Relaxed point defects in MgZrO3 (R3c)

Each is one defect in a periodic cell, named by the atoms that it adds and removes. Nearby atoms may have rearranged, and its site needn't be the most stable one. Unless it was free, the lattice is the bulk crystal's, which may come from another functional.

One interstitial Kr atom (KrMg16O48Zr16, charge +2), loosely relaxed in r2SCAN:
81
Lattice="-5.288 -9.1591 0 -10.576 0 0 -5.288 -3.053 -9.491" pbc="T T T"
Mg -13.239 -7.651 -9.47
Mg -10.582 -3.072 -9.472
Mg -18.45 -7.592 -9.43
Mg -5.297 -3.038 -9.445
Zr -18.482 -10.661 -8.79
Zr -15.843 -6.081 -8.806
Zr -10.604 -6.088 -8.824
Zr -13.241 -10.665 -8.735
O -7.202 -6.184 -8.091
O -15.142 -10.779 -7.994
O -9.765 -10.788 -7.983
O -14.773 -7.611 -8.006
O -9.559 -7.627 -7.958
O -12.429 -6.225 -7.961
O -9.84 -4.412 -7.956
O -12.209 -3.065 -7.963
O -6.852 -3.028 -7.961
O -17.727 -8.98 -7.912
O -12.442 -9.006 -7.907
O -15.085 -4.419 -7.913
Mg -7.952 -4.547 -7.255
Mg -15.848 -9.097 -7.103
Mg -10.585 -9.139 -7.064
Mg -13.245 -4.57 -7.073
Zr -13.205 -7.572 -6.462
Zr -8.018 -7.54 -6.508
Zr -10.715 -2.961 -6.518
Zr -5.286 -2.999 -6.442
O -16.471 -7.305 -6.093
O -8.758 -2.852 -5.79
O -16.664 -10.46 -5.551
O -11.383 -10.484 -5.603
O -9.029 -9.111 -5.589
O -11.393 -7.741 -5.567
O -13.936 -5.877 -5.596
O -8.75 -5.794 -5.642
O -14.38 -8.98 -5.517
O -11.602 -4.505 -5.547
O -6.405 -4.442 -5.518
O -14.028 -3.155 -5.546
O -6.646 -7.878 -4.927
Mg -13.203 -10.4 -4.779
Mg -15.717 -5.926 -4.813
Mg -7.945 -10.612 -4.687
Mg -10.583 -6.084 -4.708
Zr -8.241 -4.056 -4.364
Zr -10.558 -9.158 -4.08
Zr -13.184 -4.538 -4.052
Zr -15.853 -9.225 -3.908
O -9.476 -1.652 -3.267
O -12.442 -9.292 -3.235
O -9.796 -7.503 -3.173
O -12.165 -6.088 -3.204
O -4.496 -4.792 -3.181
O -9.798 -4.688 -3.236
O -12.396 -2.903 -3.177
O -7.112 -2.875 -3.221
O -4.226 -1.499 -3.174
O -7.132 -9.367 -3.072
O -15.133 -7.455 -3.129
Kr -7.211 -6.028 -3.094
Mg -13.177 -7.649 -2.364
Mg -5.295 -3.081 -2.361
Mg -10.565 -3.069 -2.279
Mg -8.183 -7.99 -2.099
Zr -10.616 -6.103 -1.681
Zr -7.92 -1.518 -1.688
Zr -2.626 -1.663 -1.635
Zr -5.07 -6.127 -1.48
O -14.032 -8.984 -0.866
O -3.737 -3.151 -0.863
O -11.619 -7.657 -0.842
O -6.337 -7.578 -0.792
O -8.786 -6.347 -0.798
O -13.838 -6.215 -0.796
O -6.086 -4.493 -0.82
O -11.351 -4.416 -0.833
O -8.968 -3.04 -0.836
O -11.323 -1.67 -0.841
O -6.09 -1.695 -0.847
O -8.71 -9.169 -0.691

One interstitial Kr atom (KrMg16O48Zr16), loosely relaxed in r2SCAN:
81
Lattice="-5.288 -9.1591 0 -10.576 0 0 -5.288 -3.053 -9.491" pbc="T T T"
Mg -7.99 -7.676 -9.487
Mg -15.914 -12.144 -9.39
Mg -10.54 -12.119 -9.449
Zr -15.779 -6.108 -8.873
Zr -18.509 -10.662 -8.824
Zr -13.291 -10.567 -8.782
Zr -10.72 -6.104 -8.705
O -12.676 -6.284 -8.185
O -14.867 -7.715 -8.054
O -7.194 -6.065 -8.088
O -9.578 -4.44 -8.082
O -7.043 -3.148 -8.065
O -9.806 -10.833 -7.97
O -17.747 -8.934 -8.025
O -12.399 -8.937 -8.028
O -12.155 -3.022 -7.972
O -15.067 -10.855 -7.9
O -9.569 -7.582 -7.936
O -15.109 -4.408 -7.921
Mg -13.237 -4.588 -7.275
Mg -15.899 -9.179 -7.126
Mg -10.607 -9.133 -7.125
Mg -7.952 -4.507 -6.809
Zr -13.261 -7.63 -6.541
Zr -7.931 -7.604 -6.473
Zr -5.223 -3.006 -6.402
O -11.577 -5.016 -6.173
Zr -10.732 -3.1 -6.23
O -11.515 -10.531 -5.762
O -16.759 -10.411 -5.702
O -14.293 -9.13 -5.664
O -9.082 -9.062 -5.715
O -11.448 -7.78 -5.656
O -16.623 -7.651 -5.734
O -14.063 -5.941 -5.675
O -13.911 -3.151 -5.668
O -8.666 -5.951 -5.562
O -6.31 -4.509 -5.559
O -8.791 -3.219 -5.512
Mg -8.036 -10.459 -4.856
Mg -13.292 -10.663 -4.756
Mg -10.526 -6.13 -4.782
Mg -5.271 -6.072 -4.721
Zr -13.131 -4.694 -4.34
O -11.405 -3.534 -4.304
Zr -15.909 -9.084 -4.147
Zr -10.679 -9.128 -4.132
Zr -7.85 -4.566 -3.998
O -4.522 -1.588 -3.594
O -7.174 -9.071 -3.542
O -15.063 -7.441 -3.256
O -12.139 -6.12 -3.28
O -12.5 -9.274 -3.23
O -9.821 -7.529 -3.206
O -6.827 -6.098 -3.206
O -4.35 -4.69 -3.243
O -7.145 -2.872 -3.177
O -9.559 -1.449 -3.234
O -9.589 -4.876 -3.109
Kr -12.837 -2.427 -2.616
Mg -10.381 -3.143 -2.547
Mg -13.257 -7.595 -2.367
Mg -7.949 -7.734 -2.344
Mg -5.227 -2.986 -2.33
Zr -10.592 -6.129 -1.724
Zr -5.295 -6.081 -1.726
Zr -7.92 -1.467 -1.724
O -14.03 -6.267 -0.852
O -11.401 -4.403 -0.911
O -6.09 -4.411 -0.868
O -9.025 -3.029 -0.936
O -14.007 -8.985 -0.816
O -8.768 -8.967 -0.781
O -11.655 -7.615 -0.826
O -6.343 -7.592 -0.83
O -8.757 -6.282 -0.834
O -6.118 -1.626 -0.786
O -3.841 -3.079 -0.639
O -11.326 -1.573 -0.643
Mg -7.956 -4.579 -0.101
Zr -2.686 -1.493 -0.103

One interstitial Kr atom (KrMg16O48Zr16, charge -2, atomic moments summing to 1.4 μB), loosely relaxed in r2SCAN:
81
Lattice="-5.288 -9.1591 0 -10.576 0 0 -5.288 -3.053 -9.491" pbc="T T T"
Mg -13.222 -7.62 -9.478
Mg -10.581 -3.054 -9.453
Zr -13.227 -10.663 -8.887
Zr -15.927 -6.131 -8.852
Zr -18.532 -10.724 -8.796
Zr -10.621 -6.109 -8.67
O -7.23 -6.376 -8.133
O -6.928 -3.083 -8.086
O -9.84 -10.864 -8.005
O -15.07 -10.83 -7.99
O -17.706 -9.101 -7.953
O -12.468 -8.99 -7.973
O -9.608 -7.712 -8.007
O -15.06 -4.477 -8.046
O -9.807 -4.41 -7.952
O -12.142 -3.107 -7.978
O -14.858 -7.633 -7.947
O -12.495 -6.239 -7.921
Mg -7.965 -4.642 -7.273
Mg -15.881 -9.196 -7.106
Mg -10.635 -9.219 -7.1
Mg -13.264 -4.549 -7.07
Zr -7.984 -7.672 -6.586
Zr -5.359 -3.097 -6.607
Zr -10.608 -3.068 -6.462
Zr -13.265 -7.621 -6.441
O -6.489 -4.89 -5.996
O -16.729 -7.889 -5.672
O -8.854 -6.04 -5.705
O -8.737 -3.174 -5.674
O -13.936 -3.15 -5.739
O -16.65 -10.555 -5.591
O -11.402 -10.542 -5.597
O -14.291 -9.161 -5.589
O -9.021 -9.185 -5.634
O -11.417 -7.786 -5.62
O -11.599 -4.62 -5.597
O -14.075 -5.947 -5.528
Mg -15.993 -6.278 -4.937
Mg -18.51 -10.689 -4.79
Mg -10.599 -6.151 -4.723
Mg -7.961 -1.537 -4.709
Zr -8.007 -4.619 -4.275
Zr -15.884 -9.159 -4.089
Zr -10.603 -9.165 -4.116
Kr -5.242 -3.838 -4.094
Zr -13.121 -4.584 -4.012
O -7.156 -9.231 -3.25
O -15.073 -7.458 -3.276
O -9.758 -7.497 -3.251
O -12.133 -6.222 -3.251
O -6.845 -6.06 -3.328
O -9.834 -4.752 -3.277
O -12.39 -2.811 -3.271
O -12.433 -9.33 -3.215
O -7.441 -2.884 -3.177
O -9.619 -1.485 -3.194
O -4.25 -1.451 -3.138
Mg -7.901 -7.546 -2.394
Mg -10.567 -3.082 -2.38
Mg -13.241 -7.672 -2.313
O -3.676 -4.658 -2.315
Mg -5.166 -2.86 -1.943
Zr -5.236 -6.047 -1.756
Zr -10.58 -6.146 -1.75
Zr -7.983 -1.575 -1.697
Zr -2.592 -1.423 -1.733
O -14.038 -9.057 -0.867
O -8.761 -8.957 -0.881
O -6.372 -7.619 -0.882
O -8.72 -6.213 -0.886
O -11.394 -4.457 -0.934
O -11.362 -1.667 -0.867
O -11.621 -7.652 -0.845
O -6.053 -4.346 -0.808
O -9.036 -3.095 -0.832
O -14.043 -6.461 -0.722
O -6.165 -1.656 -0.748
O -3.688 -2.748 -0.632
Mg -2.761 -4.574 -0.32
Mg -5.292 -9.125 -0.052

One interstitial Kr atom (KrMg16O48Zr16, charge -4), loosely relaxed in r2SCAN:
81
Lattice="-5.288 -9.1591 0 -10.576 0 0 -5.288 -3.053 -9.491" pbc="T T T"
Mg -13.219 -7.615 -9.472
Mg -10.584 -3.037 -9.442
Zr -13.227 -10.662 -8.899
Zr -18.534 -10.711 -8.774
Zr -15.936 -6.127 -8.845
Zr -10.621 -6.111 -8.686
O -7.26 -6.388 -8.175
O -6.945 -3.1 -8.082
O -9.848 -10.869 -7.985
O -15.08 -10.829 -7.997
O -12.449 -8.994 -7.975
O -9.62 -7.709 -7.99
O -14.869 -7.649 -7.951
O -15.06 -4.471 -8.046
O -9.8 -4.399 -7.972
O -12.153 -3.114 -7.966
O -17.688 -9.106 -7.93
O -12.505 -6.241 -7.94
Mg -7.979 -4.657 -7.269
Mg -15.872 -9.208 -7.092
Mg -10.628 -9.223 -7.093
Mg -13.273 -4.556 -7.067
Zr -7.979 -7.662 -6.587
Zr -5.392 -3.109 -6.579
Zr -13.253 -7.628 -6.452
Zr -10.613 -3.075 -6.463
O -6.485 -4.964 -6.021
O -16.717 -7.901 -5.669
O -8.854 -6.027 -5.716
O -8.736 -3.179 -5.677
O -13.932 -3.141 -5.733
O -16.663 -10.574 -5.582
O -11.408 -10.507 -5.588
O -14.294 -9.2 -5.6
O -9.015 -9.186 -5.639
O -11.404 -7.76 -5.615
O -11.602 -4.645 -5.611
O -14.08 -5.96 -5.546
Mg -15.97 -6.306 -4.919
Mg -18.518 -10.692 -4.78
Mg -10.579 -6.124 -4.709
Mg -7.943 -1.554 -4.696
Zr -7.937 -4.607 -4.313
Zr -15.873 -9.172 -4.098
Zr -10.615 -9.145 -4.13
Kr -5.204 -3.896 -4.115
Zr -13.145 -4.594 -4.036
O -7.158 -9.237 -3.259
O -6.824 -6.093 -3.347
O -9.819 -4.73 -3.273
O -12.389 -2.804 -3.265
O -12.445 -9.304 -3.202
O -15.052 -7.503 -3.23
O -9.734 -7.484 -3.249
O -12.12 -6.228 -3.231
O -9.586 -1.534 -3.216
O -4.267 -1.45 -3.156
O -7.32 -2.85 -3.111
Mg -7.878 -7.544 -2.392
Mg -10.582 -3.09 -2.383
Mg -13.229 -7.657 -2.283
O -3.638 -4.673 -2.264
Mg -5.298 -2.805 -1.991
Zr -10.561 -6.133 -1.767
Zr -5.205 -6.017 -1.803
Zr -8.019 -1.557 -1.688
Zr -2.615 -1.437 -1.748
O -8.77 -8.953 -0.897
O -6.364 -7.606 -0.878
O -8.701 -6.195 -0.889
O -11.398 -4.455 -0.937
O -11.374 -1.659 -0.869
O -14.049 -9.037 -0.846
O -11.622 -7.637 -0.83
O -6.071 -4.328 -0.821
O -9.051 -3.091 -0.827
O -14.059 -6.46 -0.677
O -3.748 -2.74 -0.673
O -6.202 -1.614 -0.73
Mg -2.771 -4.557 -0.357
Mg -5.302 -9.112 -0.03

One interstitial Kr atom (KrMg16O48Zr16, charge -3, atomic moments summing to 0.7 μB), loosely relaxed in r2SCAN:
81
Lattice="-5.288 -9.1591 0 -10.576 0 0 -5.288 -3.053 -9.491" pbc="T T T"
Mg -10.557 -3.085 -9.477
Mg -7.872 -7.641 -9.306
Mg -13.17 -7.594 -9.231
Zr -18.411 -10.692 -8.799
Zr -13.264 -10.668 -8.837
Zr -15.8 -6.08 -8.831
Zr -10.497 -6.118 -8.688
O -6.772 -3.049 -8.162
O -9.688 -4.3 -8.123
O -15.073 -10.811 -7.99
O -9.747 -10.778 -8.047
O -15.006 -4.401 -7.995
O -12.156 -3.099 -7.969
O -17.675 -9.042 -7.919
O -12.453 -9.038 -7.874
O -14.761 -7.561 -7.91
O -7.044 -6.252 -7.929
O -9.391 -7.61 -7.849
O -12.384 -6.224 -7.846
Mg -7.854 -4.516 -7.35
Mg -15.843 -9.189 -7.132
Mg -10.508 -9.112 -7.127
Mg -13.204 -4.532 -7.062
Zr -5.314 -3.033 -6.53
Zr -13.226 -7.583 -6.359
Zr -10.431 -3.13 -6.406
Zr -7.854 -7.449 -6.208
O -9.06 -5.715 -5.99
O -8.385 -2.908 -5.995
O -6.349 -4.57 -5.755
O -11.239 -10.458 -5.656
O -16.452 -7.894 -5.721
O -16.597 -10.622 -5.597
O -14.177 -9.176 -5.577
O -11.353 -7.739 -5.57
O -11.785 -4.597 -5.566
O -14.087 -3.168 -5.578
O -8.889 -9.084 -5.52
O -14.133 -5.954 -5.549
Mg -13.063 -10.603 -4.788
Mg -5.44 -6.127 -4.707
Mg -10.672 -6.024 -4.713
Mg -13.159 -1.543 -4.742
Zr -8.253 -4.387 -4.549
O -7.447 -6.64 -4.293
Zr -15.792 -9.183 -4.14
Zr -10.528 -9.126 -4.096
Zr -13.288 -4.602 -4.085
O -7.094 -2.739 -3.369
O -7.051 -9.415 -3.251
O -12.388 -9.253 -3.259
O -9.504 -1.609 -3.263
O -15.069 -7.54 -3.21
O -9.828 -7.487 -3.163
O -12.275 -6.139 -3.222
O -9.944 -4.788 -3.186
O -4.595 -4.722 -3.161
O -12.473 -2.946 -3.2
O -4.206 -1.492 -3.205
Mg -7.897 -7.755 -2.592
Mg -10.614 -3.078 -2.385
Mg -5.279 -2.967 -2.396
Mg -13.208 -7.677 -2.333
Kr -7.414 -5.084 -2.244
Zr -7.91 -1.538 -1.784
Zr -10.66 -6.093 -1.678
Zr -2.626 -1.552 -1.694
Zr -5.087 -6.133 -1.562
O -6.417 -7.564 -0.963
O -14.021 -9.009 -0.915
O -8.708 -9.006 -0.924
O -11.604 -7.738 -0.87
O -6.089 -1.768 -0.87
O -11.332 -1.67 -0.879
O -13.766 -6.24 -0.834
O -11.366 -4.389 -0.797
O -8.915 -3.042 -0.813
O -3.635 -3.049 -0.784
O -8.973 -6.223 -0.578
O -5.874 -4.556 -0.37
Mg -15.849 -9.11 -0.063

One interstitial Kr atom (KrMg16O48Zr16, charge -1, atomic moments summing to 0.7 μB), loosely relaxed in r2SCAN:
81
Lattice="-5.288 -9.1591 0 -10.576 0 0 -5.288 -3.053 -9.491" pbc="T T T"
Mg -13.222 -7.623 -9.478
Mg -10.579 -3.061 -9.455
Zr -13.238 -10.659 -8.879
Zr -15.923 -6.138 -8.859
Zr -18.519 -10.734 -8.8
Zr -10.618 -6.105 -8.664
O -7.216 -6.362 -8.106
O -6.913 -3.063 -8.089
O -9.838 -10.864 -8.001
O -15.072 -10.828 -7.987
O -17.717 -9.1 -7.953
O -12.474 -8.987 -7.974
O -9.604 -7.707 -8.003
O -15.064 -4.471 -8.04
O -9.796 -4.41 -7.951
O -12.137 -3.11 -7.979
O -14.862 -7.63 -7.948
O -12.493 -6.241 -7.92
Mg -7.949 -4.623 -7.275
Mg -15.884 -9.193 -7.105
Mg -10.64 -9.212 -7.105
Mg -13.249 -4.556 -7.076
Zr -7.985 -7.679 -6.585
Zr -5.326 -3.094 -6.632
Zr -10.6 -3.068 -6.461
Zr -13.268 -7.618 -6.442
O -6.466 -4.812 -5.988
O -13.942 -3.153 -5.756
O -16.737 -7.876 -5.672
O -8.832 -6.032 -5.682
O -8.721 -3.173 -5.666
O -11.394 -10.578 -5.625
O -16.646 -10.549 -5.595
O -9.023 -9.181 -5.627
O -14.29 -9.149 -5.587
O -11.42 -7.805 -5.619
O -11.586 -4.624 -5.601
O -14.073 -5.94 -5.531
Mg -15.995 -6.261 -4.948
Mg -18.506 -10.692 -4.792
Mg -10.604 -6.166 -4.731
Mg -7.966 -1.526 -4.72
Zr -8.047 -4.613 -4.244
Zr -15.89 -9.155 -4.092
Zr -10.593 -9.163 -4.107
Kr -5.251 -3.809 -4.071
Zr -13.098 -4.592 -4.018
O -9.757 -7.503 -3.253
O -15.092 -7.435 -3.287
O -12.123 -6.232 -3.251
O -6.838 -6.033 -3.312
O -9.84 -4.762 -3.275
O -12.396 -2.819 -3.271
O -12.425 -9.347 -3.223
O -7.157 -9.234 -3.248
O -7.481 -2.9 -3.2
O -9.628 -1.472 -3.189
O -4.257 -1.444 -3.127
Mg -7.901 -7.551 -2.392
O -3.701 -4.709 -2.361
Mg -10.572 -3.077 -2.378
Mg -13.249 -7.674 -2.328
Mg -5.158 -2.868 -1.927
Zr -10.585 -6.155 -1.737
Zr -5.243 -6.055 -1.739
Zr -7.987 -1.575 -1.699
Zr -2.592 -1.426 -1.729
O -14.04 -9.058 -0.87
O -8.755 -8.958 -0.875
O -6.363 -7.609 -0.886
O -8.72 -6.216 -0.891
O -11.402 -4.463 -0.93
O -11.363 -1.671 -0.864
O -11.63 -7.656 -0.843
O -6.048 -4.361 -0.799
O -9.037 -3.099 -0.839
O -14.068 -6.465 -0.714
O -6.168 -1.666 -0.749
O -3.678 -2.773 -0.639
Mg -2.767 -4.584 -0.311
Mg -5.299 -9.126 -0.065

One interstitial Kr atom (KrMg16O48Zr16, charge +1, atomic moments summing to 0.9 μB), loosely relaxed in r2SCAN:
81
Lattice="-5.288 -9.1591 0 -10.576 0 0 -5.288 -3.053 -9.491" pbc="T T T"
Mg -15.922 -12.157 -9.436
Mg -10.533 -12.127 -9.448
Zr -18.516 -10.656 -8.829
Zr -13.275 -10.559 -8.798
Zr -15.79 -6.097 -8.849
Zr -10.686 -6.141 -8.786
O -12.577 -6.238 -8.07
O -7.204 -6.058 -8.097
O -9.606 -4.451 -8.1
O -7.053 -3.151 -8.075
O -9.807 -10.835 -7.968
O -17.734 -8.934 -8.037
O -12.395 -8.926 -8.021
O -14.824 -7.682 -8.04
O -9.551 -7.595 -7.963
O -12.148 -3.036 -7.979
O -15.076 -10.835 -7.917
O -15.113 -4.401 -7.918
Mg -13.254 -4.555 -7.242
Mg -15.896 -9.135 -7.13
Mg -10.598 -9.13 -7.125
Mg -7.961 -4.522 -6.824
Zr -13.244 -7.653 -6.511
Zr -7.944 -7.606 -6.482
Zr -5.243 -3.002 -6.402
Zr -10.675 -3.005 -6.346
O -11.566 -4.937 -5.983
O -11.513 -10.519 -5.752
O -16.748 -10.411 -5.711
O -14.296 -9.145 -5.656
O -9.083 -9.064 -5.717
O -16.632 -7.667 -5.743
O -14.085 -5.956 -5.662
O -13.933 -3.171 -5.66
O -11.431 -7.757 -5.638
O -8.671 -5.953 -5.563
O -6.326 -4.514 -5.564
O -8.794 -3.21 -5.541
Mg -8.041 -10.466 -4.867
Mg -13.289 -10.672 -4.747
Mg -10.505 -6.153 -4.715
Mg -5.324 -6.095 -4.735
O -11.435 -3.574 -4.425
Zr -13.244 -4.741 -4.3
Zr -15.903 -9.088 -4.134
Zr -10.673 -9.143 -4.126
Zr -7.861 -4.57 -4.004
O -4.485 -1.586 -3.577
O -7.168 -9.098 -3.537
O -15.071 -7.434 -3.255
O -12.164 -6.093 -3.252
O -12.507 -9.274 -3.239
O -9.83 -7.53 -3.195
O -6.849 -6.107 -3.208
O -4.412 -4.688 -3.235
O -7.161 -2.872 -3.191
O -9.579 -1.482 -3.232
O -9.623 -4.87 -3.132
Kr -12.77 -2.487 -2.676
Mg -10.334 -3.161 -2.465
Mg -7.953 -7.748 -2.36
Mg -13.258 -7.597 -2.361
Mg -5.24 -2.972 -2.352
Zr -10.585 -6.137 -1.705
Zr -5.313 -6.095 -1.722
Zr -7.918 -1.459 -1.727
O -14.04 -6.266 -0.853
O -11.372 -4.401 -0.898
O -6.101 -4.408 -0.869
O -8.993 -3.018 -0.887
O -14.008 -8.981 -0.82
O -8.773 -8.958 -0.79
O -11.665 -7.618 -0.833
O -6.352 -7.601 -0.825
O -8.753 -6.261 -0.822
O -6.106 -1.633 -0.825
O -3.8 -3.074 -0.696
O -11.323 -1.581 -0.659
Mg -7.955 -4.56 -0.053
Zr -2.675 -1.477 -0.125
Mg -2.681 -4.624 -0.01
